Relaxed structures from a DFT study of an adlayer of NH2 on Ir(111)

They can include metastable forms and reference structures, such as a clean host or a free molecule. Learned potentials proposed many of the starting structures, and made any amorphous part.

A slab (H12Ir96N6), relaxed in rev-vdW-DF2 with the first 64 atoms held:
114
Lattice="10.9144 0 0 -5.4572 9.4522 0 0 0 27.5" pbc="T T F"
Ir 1.364 0.788 6
Ir 4.093 0.788 6
Ir 6.822 0.788 6
Ir 9.55 0.788 6
Ir 0 3.151 6
Ir 2.729 3.151 6
Ir 5.457 3.151 6
Ir 8.186 3.151 6
Ir -1.364 5.514 6
Ir 1.364 5.514 6
Ir 4.093 5.514 6
Ir 6.822 5.514 6
Ir -2.729 7.877 6
Ir 0 7.877 6
Ir 2.729 7.877 6
Ir 5.457 7.877 6
Ir 0 0 8.228
Ir 2.729 0 8.228
Ir 5.457 0 8.228
Ir 8.186 0 8.228
Ir -1.364 2.363 8.228
Ir 1.364 2.363 8.228
Ir 4.093 2.363 8.228
Ir 6.822 2.363 8.228
Ir -2.729 4.726 8.228
Ir 0 4.726 8.228
Ir 2.729 4.726 8.228
Ir 5.457 4.726 8.228
Ir -4.093 7.089 8.228
Ir -1.364 7.089 8.228
Ir 1.364 7.089 8.228
Ir 4.093 7.089 8.228
Ir 0 1.575 10.456
Ir 2.729 1.575 10.456
Ir 5.457 1.575 10.456
Ir 8.186 1.575 10.456
Ir -1.364 3.938 10.456
Ir 1.364 3.938 10.456
Ir 4.093 3.938 10.456
Ir 6.822 3.938 10.456
Ir -2.729 6.301 10.456
Ir 0 6.301 10.456
Ir 2.729 6.301 10.456
Ir 5.457 6.301 10.456
Ir -4.093 8.665 10.456
Ir -1.364 8.665 10.456
Ir 1.364 8.665 10.456
Ir 4.093 8.665 10.456
Ir 1.364 0.788 12.684
Ir 4.093 0.788 12.684
Ir 6.822 0.788 12.684
Ir 9.55 0.788 12.684
Ir 0 3.151 12.684
Ir 2.729 3.151 12.684
Ir 5.457 3.151 12.684
Ir 8.186 3.151 12.684
Ir -1.364 5.514 12.684
Ir 1.364 5.514 12.684
Ir 4.093 5.514 12.684
Ir 6.822 5.514 12.684
Ir -2.729 7.877 12.684
Ir 0 7.877 12.684
Ir 2.729 7.877 12.684
Ir 5.457 7.877 12.684
Ir 2.748 0.015 14.949
Ir 6.851 2.346 14.882
Ir 9.553 2.344 14.881
Ir 4.086 2.363 14.884
Ir -0.002 4.722 14.865
Ir 2.73 4.724 14.944
Ir 5.44 4.707 14.925
Ir 8.172 4.743 14.867
Ir -4.082 7.102 14.885
Ir 1.365 7.082 14.918
Ir 4.114 7.066 14.899
Ir -0.001 9.439 14.865
Ir 2.725 9.426 14.942
Ir 5.447 9.449 14.932
Ir 1.357 2.36 14.97
Ir -1.37 7.079 14.965
Ir 5.516 1.588 17.011
Ir 6.838 3.87 17.03
Ir -1.427 3.955 17.009
Ir 1.288 3.968 17.108
Ir -0.014 6.225 17.114
Ir 2.809 6.319 17.116
Ir 5.54 6.263 17.109
Ir 4.133 8.575 17.116
Ir -4.067 8.727 17.067
Ir 1.292 8.689 17.103
Ir -0.043 1.578 17.166
Ir 2.754 1.588 17.172
Ir 8.199 1.573 17.178
Ir 4.111 3.902 17.168
Ir -2.74 6.31 17.165
Ir -1.352 8.677 17.172
N 9.534 1.554 18.803
N 3.406 2.764 18.798
N 0.681 5.123 18.798
N 6.819 6.268 18.79
N 3.405 7.476 18.795
N 0.013 8.645 18.798
H 5.48 0.035 19.379
H 9.549 0.714 19.386
H 4.143 2.353 19.377
H 9.502 2.399 19.38
H 2.67 3.17 19.379
H -0.06 4.724 19.381
H 6.818 5.421 19.364
H 1.424 5.535 19.372
H 4.117 7.043 19.388
H -4.078 7.114 19.368
H -0.023 7.8 19.376
H 2.67 7.924 19.352

A slab (H16Ir96N8), relaxed in rev-vdW-DF2 with the first 64 atoms held:
120
Lattice="10.9144 0 0 -5.4572 9.4522 0 0 0 27.5" pbc="T T F"
Ir 1.364 0.788 6
Ir 4.093 0.788 6
Ir 6.822 0.788 6
Ir 9.55 0.788 6
Ir 0 3.151 6
Ir 2.729 3.151 6
Ir 5.457 3.151 6
Ir 8.186 3.151 6
Ir -1.364 5.514 6
Ir 1.364 5.514 6
Ir 4.093 5.514 6
Ir 6.822 5.514 6
Ir -2.729 7.877 6
Ir 0 7.877 6
Ir 2.729 7.877 6
Ir 5.457 7.877 6
Ir 0 0 8.228
Ir 2.729 0 8.228
Ir 5.457 0 8.228
Ir 8.186 0 8.228
Ir -1.364 2.363 8.228
Ir 1.364 2.363 8.228
Ir 4.093 2.363 8.228
Ir 6.822 2.363 8.228
Ir -2.729 4.726 8.228
Ir 0 4.726 8.228
Ir 2.729 4.726 8.228
Ir 5.457 4.726 8.228
Ir -4.093 7.089 8.228
Ir -1.364 7.089 8.228
Ir 1.364 7.089 8.228
Ir 4.093 7.089 8.228
Ir 0 1.575 10.456
Ir 2.729 1.575 10.456
Ir 5.457 1.575 10.456
Ir 8.186 1.575 10.456
Ir -1.364 3.938 10.456
Ir 1.364 3.938 10.456
Ir 4.093 3.938 10.456
Ir 6.822 3.938 10.456
Ir -2.729 6.301 10.456
Ir 0 6.301 10.456
Ir 2.729 6.301 10.456
Ir 5.457 6.301 10.456
Ir -4.093 8.665 10.456
Ir -1.364 8.665 10.456
Ir 1.364 8.665 10.456
Ir 4.093 8.665 10.456
Ir 1.364 0.788 12.684
Ir 4.093 0.788 12.684
Ir 6.822 0.788 12.684
Ir 9.55 0.788 12.684
Ir 0 3.151 12.684
Ir 2.729 3.151 12.684
Ir 5.457 3.151 12.684
Ir 8.186 3.151 12.684
Ir -1.364 5.514 12.684
Ir 1.364 5.514 12.684
Ir 4.093 5.514 12.684
Ir 6.822 5.514 12.684
Ir -2.729 7.877 12.684
Ir 0 7.877 12.684
Ir 2.729 7.877 12.684
Ir 5.457 7.877 12.684
Ir 4.093 7.091 14.843
Ir 2.76 0.024 14.94
Ir 9.554 2.341 14.852
Ir 1.347 2.376 14.941
Ir 4.107 2.373 14.901
Ir 6.852 2.369 14.946
Ir 0.015 4.713 14.881
Ir 2.719 4.713 14.86
Ir 5.479 4.744 14.908
Ir 8.176 4.717 14.88
Ir -4.071 7.085 14.908
Ir 1.343 7.099 14.89
Ir -5.429 9.431 14.933
Ir 5.443 0.011 14.961
Ir -1.357 7.091 14.976
Ir 2.725 9.425 14.955
Ir -1.358 3.896 16.998
Ir 4.093 4.009 17.015
Ir 2.73 6.277 16.996
Ir -0.045 1.544 17.113
Ir 8.265 1.533 17.118
Ir 2.725 1.66 17.105
Ir 5.489 1.657 17.101
Ir -2.731 6.2 17.081
Ir 0.023 6.197 17.084
Ir 5.399 6.32 17.103
Ir 1.352 8.642 17.148
Ir 4.092 8.57 17.104
Ir -4.003 8.682 17.088
Ir 1.344 3.907 17.409
Ir 6.855 3.913 17.405
Ir -1.341 8.71 17.38
N 9.565 1.511 18.807
N 4.792 7.481 18.797
N 2.146 2.619 18.881
N 6.062 2.619 18.876
N 0.638 5.278 18.87
N 7.571 5.28 18.869
N -2.879 8.633 18.855
N 0.172 8.636 18.861
H 2.574 0.016 19.447
H 5.653 0.023 19.446
H 9.548 0.67 19.394
H -1.355 2.367 19.373
H 1.402 5.707 19.407
H 6.809 5.693 19.42
H 4.058 7.06 19.375
H -2.852 7.778 19.418
H 0.147 7.787 19.433
H 5.517 7.921 19.374
H 1.415 2.189 19.458
H 6.793 2.188 19.453
H 2.857 3.079 19.459
H 5.348 3.072 19.454
H -2.628 4.868 19.475
H -0.074 4.874 19.488

A slab (H16Ir96N8), relaxed in rev-vdW-DF2 with the first 64 atoms held:
120
Lattice="10.9144 0 0 -5.4572 9.4522 0 0 0 27.5" pbc="T T F"
Ir 1.364 0.788 6
Ir 4.093 0.788 6
Ir 6.822 0.788 6
Ir 9.55 0.788 6
Ir 0 3.151 6
Ir 2.729 3.151 6
Ir 5.457 3.151 6
Ir 8.186 3.151 6
Ir -1.364 5.514 6
Ir 1.364 5.514 6
Ir 4.093 5.514 6
Ir 6.822 5.514 6
Ir -2.729 7.877 6
Ir 0 7.877 6
Ir 2.729 7.877 6
Ir 5.457 7.877 6
Ir 0 0 8.228
Ir 2.729 0 8.228
Ir 5.457 0 8.228
Ir 8.186 0 8.228
Ir -1.364 2.363 8.228
Ir 1.364 2.363 8.228
Ir 4.093 2.363 8.228
Ir 6.822 2.363 8.228
Ir -2.729 4.726 8.228
Ir 0 4.726 8.228
Ir 2.729 4.726 8.228
Ir 5.457 4.726 8.228
Ir -4.093 7.089 8.228
Ir -1.364 7.089 8.228
Ir 1.364 7.089 8.228
Ir 4.093 7.089 8.228
Ir 0 1.575 10.456
Ir 2.729 1.575 10.456
Ir 5.457 1.575 10.456
Ir 8.186 1.575 10.456
Ir -1.364 3.938 10.456
Ir 1.364 3.938 10.456
Ir 4.093 3.938 10.456
Ir 6.822 3.938 10.456
Ir -2.729 6.301 10.456
Ir 0 6.301 10.456
Ir 2.729 6.301 10.456
Ir 5.457 6.301 10.456
Ir -4.093 8.665 10.456
Ir -1.364 8.665 10.456
Ir 1.364 8.665 10.456
Ir 4.093 8.665 10.456
Ir 1.364 0.788 12.684
Ir 4.093 0.788 12.684
Ir 6.822 0.788 12.684
Ir 9.55 0.788 12.684
Ir 0 3.151 12.684
Ir 2.729 3.151 12.684
Ir 5.457 3.151 12.684
Ir 8.186 3.151 12.684
Ir -1.364 5.514 12.684
Ir 1.364 5.514 12.684
Ir 4.093 5.514 12.684
Ir 6.822 5.514 12.684
Ir -2.729 7.877 12.684
Ir 0 7.877 12.684
Ir 2.729 7.877 12.684
Ir 5.457 7.877 12.684
Ir 2.726 0.017 14.896
Ir 4.11 2.346 14.899
Ir 9.536 2.333 14.927
Ir 1.339 2.357 14.927
Ir 6.818 2.38 14.896
Ir -2.712 4.709 14.899
Ir -0.003 4.743 14.896
Ir 2.714 4.696 14.927
Ir 5.432 4.72 14.927
Ir -1.389 7.083 14.927
Ir 1.381 7.072 14.898
Ir 4.09 7.106 14.896
Ir 6.807 7.059 14.927
Ir -5.441 9.435 14.898
Ir -0.015 9.422 14.927
Ir 2.703 9.446 14.927
Ir 0.01 1.491 17.106
Ir 2.752 1.626 17.11
Ir 5.524 1.554 17.11
Ir 8.123 1.613 17.105
Ir -1.298 3.917 17.11
Ir 4.103 3.854 17.106
Ir 1.301 3.977 17.105
Ir 6.845 3.989 17.11
Ir -2.718 6.217 17.106
Ir 2.795 6.28 17.11
Ir 5.394 6.34 17.105
Ir 0.024 6.352 17.11
Ir -4.026 8.643 17.11
Ir 1.374 8.58 17.106
Ir -1.427 8.703 17.105
Ir 4.117 8.715 17.11
N 10.213 0.396 18.798
N 6.824 1.54 18.801
N 3.391 2.759 18.798
N 0.002 3.904 18.801
N 7.484 5.123 18.798
N 4.095 6.266 18.801
N 0.662 7.486 18.798
N -2.727 8.63 18.801
H 2.719 0.019 19.385
H 6.824 0.688 19.369
H 9.474 0.824 19.366
H 4.115 2.331 19.382
H 6.812 2.382 19.384
H 0.002 3.051 19.37
H 2.652 3.187 19.366
H -2.706 4.694 19.383
H -0.01 4.745 19.385
H 4.095 5.414 19.37
H 6.745 5.551 19.365
H 1.387 7.057 19.383
H 4.084 7.108 19.385
H -2.726 7.777 19.369
H -0.077 7.914 19.365
H -5.435 9.42 19.382

A slab (H16Ir96N8), relaxed in rev-vdW-DF2 with the first 64 atoms held:
120
Lattice="10.9144 0 0 -5.4572 9.4522 0 0 0 27.5" pbc="T T F"
Ir 1.364 0.788 6
Ir 4.093 0.788 6
Ir 6.822 0.788 6
Ir 9.55 0.788 6
Ir 0 3.151 6
Ir 2.729 3.151 6
Ir 5.457 3.151 6
Ir 8.186 3.151 6
Ir -1.364 5.514 6
Ir 1.364 5.514 6
Ir 4.093 5.514 6
Ir 6.822 5.514 6
Ir -2.729 7.877 6
Ir 0 7.877 6
Ir 2.729 7.877 6
Ir 5.457 7.877 6
Ir 0 0 8.228
Ir 2.729 0 8.228
Ir 5.457 0 8.228
Ir 8.186 0 8.228
Ir -1.364 2.363 8.228
Ir 1.364 2.363 8.228
Ir 4.093 2.363 8.228
Ir 6.822 2.363 8.228
Ir -2.729 4.726 8.228
Ir 0 4.726 8.228
Ir 2.729 4.726 8.228
Ir 5.457 4.726 8.228
Ir -4.093 7.089 8.228
Ir -1.364 7.089 8.228
Ir 1.364 7.089 8.228
Ir 4.093 7.089 8.228
Ir 0 1.575 10.456
Ir 2.729 1.575 10.456
Ir 5.457 1.575 10.456
Ir 8.186 1.575 10.456
Ir -1.364 3.938 10.456
Ir 1.364 3.938 10.456
Ir 4.093 3.938 10.456
Ir 6.822 3.938 10.456
Ir -2.729 6.301 10.456
Ir 0 6.301 10.456
Ir 2.729 6.301 10.456
Ir 5.457 6.301 10.456
Ir -4.093 8.665 10.456
Ir -1.364 8.665 10.456
Ir 1.364 8.665 10.456
Ir 4.093 8.665 10.456
Ir 1.364 0.788 12.684
Ir 4.093 0.788 12.684
Ir 6.822 0.788 12.684
Ir 9.55 0.788 12.684
Ir 0 3.151 12.684
Ir 2.729 3.151 12.684
Ir 5.457 3.151 12.684
Ir 8.186 3.151 12.684
Ir -1.364 5.514 12.684
Ir 1.364 5.514 12.684
Ir 4.093 5.514 12.684
Ir 6.822 5.514 12.684
Ir -2.729 7.877 12.684
Ir 0 7.877 12.684
Ir 2.729 7.877 12.684
Ir 5.457 7.877 12.684
Ir 1.352 7.096 14.846
Ir -2.724 9.45 14.842
Ir 5.468 0.037 14.908
Ir -1.363 2.362 14.887
Ir 1.375 2.377 14.884
Ir 4.088 2.37 14.934
Ir 0.014 4.738 14.936
Ir 2.708 4.715 14.881
Ir -1.391 7.061 14.908
Ir 4.092 7.112 14.881
Ir 6.813 7.09 14.934
Ir 2.725 9.434 14.936
Ir 5.45 9.436 14.884
Ir 6.837 2.383 14.961
Ir 5.454 4.728 14.975
Ir 8.177 4.702 14.961
Ir 0.025 1.561 16.979
Ir 2.704 6.316 16.993
Ir -1.366 8.666 16.991
Ir 2.736 1.506 17.113
Ir 8.251 1.508 17.099
Ir 5.467 1.589 17.147
Ir -1.274 3.916 17.099
Ir 3.999 3.971 17.083
Ir -2.735 6.286 17.147
Ir 0.007 6.364 17.11
Ir 5.382 6.367 17.083
Ir 1.314 8.627 17.11
Ir -4.029 8.692 17.113
Ir 6.879 3.905 17.366
Ir 1.365 3.966 17.409
Ir 4.069 8.651 17.41
N 2.063 0.384 18.792
N 0.642 7.506 18.794
N 8.785 0.536 18.879
N 6.041 2.629 18.852
N -0.165 3.939 18.879
N 2.9 3.908 18.875
N 7.565 5.27 18.852
N 4.887 7.35 18.875
H 8.04 0.115 19.446
H 1.33 0.808 19.373
H 6.755 2.194 19.442
H 2.904 3.042 19.427
H 5.312 3.069 19.42
H -0.173 4.795 19.446
H -2.615 4.869 19.442
H 6.82 5.681 19.42
H 1.379 7.081 19.37
H 5.639 7.78 19.427
H -0.093 7.931 19.371
H -2.657 9.411 19.365
H 9.518 0.941 19.469
H -0.148 3.102 19.469
H 2.902 4.737 19.479
H 4.171 6.934 19.48

A slab (H16Ir96N8), relaxed in rev-vdW-DF2 with the first 64 atoms held:
120
Lattice="10.9144 0 0 -5.4572 9.4522 0 0 0 27.5" pbc="T T F"
Ir 1.364 0.788 6
Ir 4.093 0.788 6
Ir 6.822 0.788 6
Ir 9.55 0.788 6
Ir 0 3.151 6
Ir 2.729 3.151 6
Ir 5.457 3.151 6
Ir 8.186 3.151 6
Ir -1.364 5.514 6
Ir 1.364 5.514 6
Ir 4.093 5.514 6
Ir 6.822 5.514 6
Ir -2.729 7.877 6
Ir 0 7.877 6
Ir 2.729 7.877 6
Ir 5.457 7.877 6
Ir 0 0 8.228
Ir 2.729 0 8.228
Ir 5.457 0 8.228
Ir 8.186 0 8.228
Ir -1.364 2.363 8.228
Ir 1.364 2.363 8.228
Ir 4.093 2.363 8.228
Ir 6.822 2.363 8.228
Ir -2.729 4.726 8.228
Ir 0 4.726 8.228
Ir 2.729 4.726 8.228
Ir 5.457 4.726 8.228
Ir -4.093 7.089 8.228
Ir -1.364 7.089 8.228
Ir 1.364 7.089 8.228
Ir 4.093 7.089 8.228
Ir 0 1.575 10.456
Ir 2.729 1.575 10.456
Ir 5.457 1.575 10.456
Ir 8.186 1.575 10.456
Ir -1.364 3.938 10.456
Ir 1.364 3.938 10.456
Ir 4.093 3.938 10.456
Ir 6.822 3.938 10.456
Ir -2.729 6.301 10.456
Ir 0 6.301 10.456
Ir 2.729 6.301 10.456
Ir 5.457 6.301 10.456
Ir -4.093 8.665 10.456
Ir -1.364 8.665 10.456
Ir 1.364 8.665 10.456
Ir 4.093 8.665 10.456
Ir 1.364 0.788 12.684
Ir 4.093 0.788 12.684
Ir 6.822 0.788 12.684
Ir 9.55 0.788 12.684
Ir 0 3.151 12.684
Ir 2.729 3.151 12.684
Ir 5.457 3.151 12.684
Ir 8.186 3.151 12.684
Ir -1.364 5.514 12.684
Ir 1.364 5.514 12.684
Ir 4.093 5.514 12.684
Ir 6.822 5.514 12.684
Ir -2.729 7.877 12.684
Ir 0 7.877 12.684
Ir 2.729 7.877 12.684
Ir 5.457 7.877 12.684
Ir 0.004 4.718 14.839
Ir 4.09 7.088 14.85
Ir 0.008 0.003 14.914
Ir 2.763 0.002 14.936
Ir 5.473 0.01 14.891
Ir 9.535 2.338 14.87
Ir 6.839 2.383 14.932
Ir 2.731 4.687 14.885
Ir 5.442 4.734 14.947
Ir 8.17 4.741 14.851
Ir -4.089 7.11 14.941
Ir -1.368 7.074 14.946
Ir 1.353 7.096 14.875
Ir 4.098 2.337 14.97
Ir 1.371 2.351 14.963
Ir 2.728 9.449 14.99
Ir -1.374 3.94 16.971
Ir 2.727 6.287 16.991
Ir -0.075 1.601 17.075
Ir 5.566 1.599 17.098
Ir 4.082 3.931 17.145
Ir 1.301 3.953 17.093
Ir 6.853 4.029 17.094
Ir 0.007 6.204 17.088
Ir 5.392 6.326 17.102
Ir -1.279 8.619 17.104
Ir 4.095 8.581 17.123
Ir -4.011 8.719 17.094
Ir -2.713 6.284 17.166
Ir 1.364 8.592 17.156
Ir 2.806 1.555 17.4
Ir 8.21 1.595 17.407
N 0.717 5.13 18.793
N 7.48 5.135 18.803
N 4.805 7.467 18.804
N -0.043 8.516 18.802
N 1.972 0.25 18.864
N 9.747 1.546 18.87
N 6.719 1.68 18.884
N 3.483 2.93 18.866
H 1.467 5.58 19.333
H -0.097 7.65 19.345
H 1.243 0.695 19.43
H 9.731 0.687 19.432
H 6.727 2.567 19.396
H 2.73 3.344 19.423
H -2.697 4.714 19.377
H -0.004 4.738 19.41
H 6.75 5.558 19.385
H 4.075 7.041 19.381
H 5.556 7.866 19.378
H -0.137 9.332 19.414
H 6.833 0.886 19.523
H -1.15 2.381 19.464
H 4.224 2.557 19.465
H -2.785 9.24 19.451

A slab (H20Ir96N10), relaxed in rev-vdW-DF2 with the first 64 atoms held:
126
Lattice="10.9144 0 0 -5.4572 9.4522 0 0 0 27.5" pbc="T T F"
Ir 1.364 0.788 6
Ir 4.093 0.788 6
Ir 6.822 0.788 6
Ir 9.55 0.788 6
Ir 0 3.151 6
Ir 2.729 3.151 6
Ir 5.457 3.151 6
Ir 8.186 3.151 6
Ir -1.364 5.514 6
Ir 1.364 5.514 6
Ir 4.093 5.514 6
Ir 6.822 5.514 6
Ir -2.729 7.877 6
Ir 0 7.877 6
Ir 2.729 7.877 6
Ir 5.457 7.877 6
Ir 0 0 8.228
Ir 2.729 0 8.228
Ir 5.457 0 8.228
Ir 8.186 0 8.228
Ir -1.364 2.363 8.228
Ir 1.364 2.363 8.228
Ir 4.093 2.363 8.228
Ir 6.822 2.363 8.228
Ir -2.729 4.726 8.228
Ir 0 4.726 8.228
Ir 2.729 4.726 8.228
Ir 5.457 4.726 8.228
Ir -4.093 7.089 8.228
Ir -1.364 7.089 8.228
Ir 1.364 7.089 8.228
Ir 4.093 7.089 8.228
Ir 0 1.575 10.456
Ir 2.729 1.575 10.456
Ir 5.457 1.575 10.456
Ir 8.186 1.575 10.456
Ir -1.364 3.938 10.456
Ir 1.364 3.938 10.456
Ir 4.093 3.938 10.456
Ir 6.822 3.938 10.456
Ir -2.729 6.301 10.456
Ir 0 6.301 10.456
Ir 2.729 6.301 10.456
Ir 5.457 6.301 10.456
Ir -4.093 8.665 10.456
Ir -1.364 8.665 10.456
Ir 1.364 8.665 10.456
Ir 4.093 8.665 10.456
Ir 1.364 0.788 12.684
Ir 4.093 0.788 12.684
Ir 6.822 0.788 12.684
Ir 9.55 0.788 12.684
Ir 0 3.151 12.684
Ir 2.729 3.151 12.684
Ir 5.457 3.151 12.684
Ir 8.186 3.151 12.684
Ir -1.364 5.514 12.684
Ir 1.364 5.514 12.684
Ir 4.093 5.514 12.684
Ir 6.822 5.514 12.684
Ir -2.729 7.877 12.684
Ir 0 7.877 12.684
Ir 2.729 7.877 12.684
Ir 5.457 7.877 12.684
Ir -0.006 0.021 14.888
Ir 8.165 0.037 14.945
Ir 1.363 2.332 14.902
Ir 4.077 2.351 14.893
Ir 6.813 2.383 14.936
Ir 9.549 2.357 14.89
Ir -2.723 4.747 14.867
Ir 0.031 4.72 14.871
Ir 5.44 4.739 14.895
Ir -1.356 7.054 14.938
Ir 1.383 7.118 14.94
Ir 4.058 7.116 14.919
Ir 6.803 7.065 14.898
Ir -2.717 9.431 14.889
Ir 5.456 0.016 14.96
Ir 2.736 4.73 14.966
Ir -1.339 3.948 16.985
Ir 6.896 4.039 17.046
Ir -4.075 8.615 16.989
Ir 2.745 1.454 17.136
Ir 5.43 1.611 17.148
Ir 8.143 1.656 17.146
Ir 1.37 3.817 17.058
Ir 4.108 3.862 17.088
Ir 0.112 6.226 17.09
Ir 5.386 6.355 17.085
Ir -1.355 8.594 17.091
Ir 4.117 8.745 17.075
Ir 1.364 8.737 17.153
Ir 0.029 1.551 17.381
Ir -2.648 6.292 17.381
Ir 2.753 6.296 17.364
N 10.221 0.192 18.823
N 4.859 2.868 18.783
N 0.704 2.95 18.825
N 7.401 5.024 18.84
N 1.24 6.187 18.814
N 4.251 6.286 18.856
N -1.891 7.593 18.85
N 2.749 1.222 19.233
N 8.165 1.834 19.225
N 1.252 8.761 19.229
H 5.608 3.324 19.31
H 1.238 7.128 19.334
H 9.469 0.667 19.383
H 4.105 2.506 19.389
H 1.456 2.559 19.423
H -0.031 3.427 19.357
H 1.274 5.34 19.387
H 4.235 5.434 19.425
H 6.671 5.495 19.386
H 4.198 7.122 19.445
H -1.136 7.186 19.412
H -2.62 7.998 19.446
H 5.479 9.164 19.378
H 1.942 0.641 19.494
H 3.563 0.642 19.473
H 8.665 2.689 19.496
H 8.098 4.598 19.458
H 0.4 9.263 19.503
H 7.206 1.938 19.575
H 2.031 9.316 19.601

A slab (H20Ir96N10), relaxed in rev-vdW-DF2 with the first 64 atoms held:
126
Lattice="10.9144 0 0 -5.4572 9.4522 0 0 0 27.5" pbc="T T F"
Ir 1.364 0.788 6
Ir 4.093 0.788 6
Ir 6.822 0.788 6
Ir 9.55 0.788 6
Ir 0 3.151 6
Ir 2.729 3.151 6
Ir 5.457 3.151 6
Ir 8.186 3.151 6
Ir -1.364 5.514 6
Ir 1.364 5.514 6
Ir 4.093 5.514 6
Ir 6.822 5.514 6
Ir -2.729 7.877 6
Ir 0 7.877 6
Ir 2.729 7.877 6
Ir 5.457 7.877 6
Ir 0 0 8.228
Ir 2.729 0 8.228
Ir 5.457 0 8.228
Ir 8.186 0 8.228
Ir -1.364 2.363 8.228
Ir 1.364 2.363 8.228
Ir 4.093 2.363 8.228
Ir 6.822 2.363 8.228
Ir -2.729 4.726 8.228
Ir 0 4.726 8.228
Ir 2.729 4.726 8.228
Ir 5.457 4.726 8.228
Ir -4.093 7.089 8.228
Ir -1.364 7.089 8.228
Ir 1.364 7.089 8.228
Ir 4.093 7.089 8.228
Ir 0 1.575 10.456
Ir 2.729 1.575 10.456
Ir 5.457 1.575 10.456
Ir 8.186 1.575 10.456
Ir -1.364 3.938 10.456
Ir 1.364 3.938 10.456
Ir 4.093 3.938 10.456
Ir 6.822 3.938 10.456
Ir -2.729 6.301 10.456
Ir 0 6.301 10.456
Ir 2.729 6.301 10.456
Ir 5.457 6.301 10.456
Ir -4.093 8.665 10.456
Ir -1.364 8.665 10.456
Ir 1.364 8.665 10.456
Ir 4.093 8.665 10.456
Ir 1.364 0.788 12.684
Ir 4.093 0.788 12.684
Ir 6.822 0.788 12.684
Ir 9.55 0.788 12.684
Ir 0 3.151 12.684
Ir 2.729 3.151 12.684
Ir 5.457 3.151 12.684
Ir 8.186 3.151 12.684
Ir -1.364 5.514 12.684
Ir 1.364 5.514 12.684
Ir 4.093 5.514 12.684
Ir 6.822 5.514 12.684
Ir -2.729 7.877 12.684
Ir 0 7.877 12.684
Ir 2.729 7.877 12.684
Ir 5.457 7.877 12.684
Ir 5.45 9.439 14.837
Ir 8.16 0.026 14.938
Ir 1.357 2.343 14.916
Ir 4.069 2.345 14.9
Ir 6.819 2.381 14.94
Ir 9.547 2.354 14.894
Ir -2.697 4.735 14.917
Ir 0.022 4.729 14.877
Ir 5.447 4.725 14.906
Ir 1.388 7.121 14.929
Ir 4.062 7.098 14.914
Ir 6.812 7.05 14.888
Ir -2.715 9.432 14.89
Ir 5.448 0.009 14.953
Ir 2.727 4.714 14.975
Ir -1.355 7.057 14.954
Ir -4.077 8.602 16.973
Ir 0.016 1.453 17.062
Ir 5.425 1.608 17.137
Ir 8.142 1.643 17.131
Ir -1.273 3.913 17.075
Ir 1.352 3.856 17.117
Ir 4.106 3.857 17.107
Ir 6.901 4.034 17.061
Ir 0.131 6.286 17.079
Ir 5.395 6.347 17.079
Ir -1.372 8.632 17.105
Ir 1.36 8.747 17.147
Ir 4.117 8.707 17.086
Ir 2.687 1.51 17.153
Ir -2.615 6.282 17.402
Ir 2.772 6.306 17.366
N 10.32 0.319 18.748
N 4.859 2.811 18.771
N -0.066 3.749 18.785
N 1.294 6.263 18.817
N 7.407 5.025 18.852
N 4.273 6.281 18.859
N -1.903 7.632 18.862
N 2.618 1.479 19.234
N 8.167 1.833 19.202
N 1.233 8.81 19.222
H 9.556 0.76 19.315
H 4.074 2.352 19.317
H -0.134 2.876 19.318
H 5.599 3.243 19.332
H 1.276 7.216 19.322
H -5.298 9.344 19.295
H -0.141 4.556 19.413
H 1.408 5.437 19.412
H 4.252 5.425 19.423
H 6.666 5.489 19.386
H 4.238 7.118 19.449
H -1.131 7.284 19.439
H -2.656 8.002 19.448
H 8.586 2.732 19.462
H 8.093 4.6 19.483
H 0.396 9.341 19.491
H 2.618 0.522 19.598
H 1.762 1.927 19.574
H 7.206 1.854 19.558
H 2.038 9.325 19.593
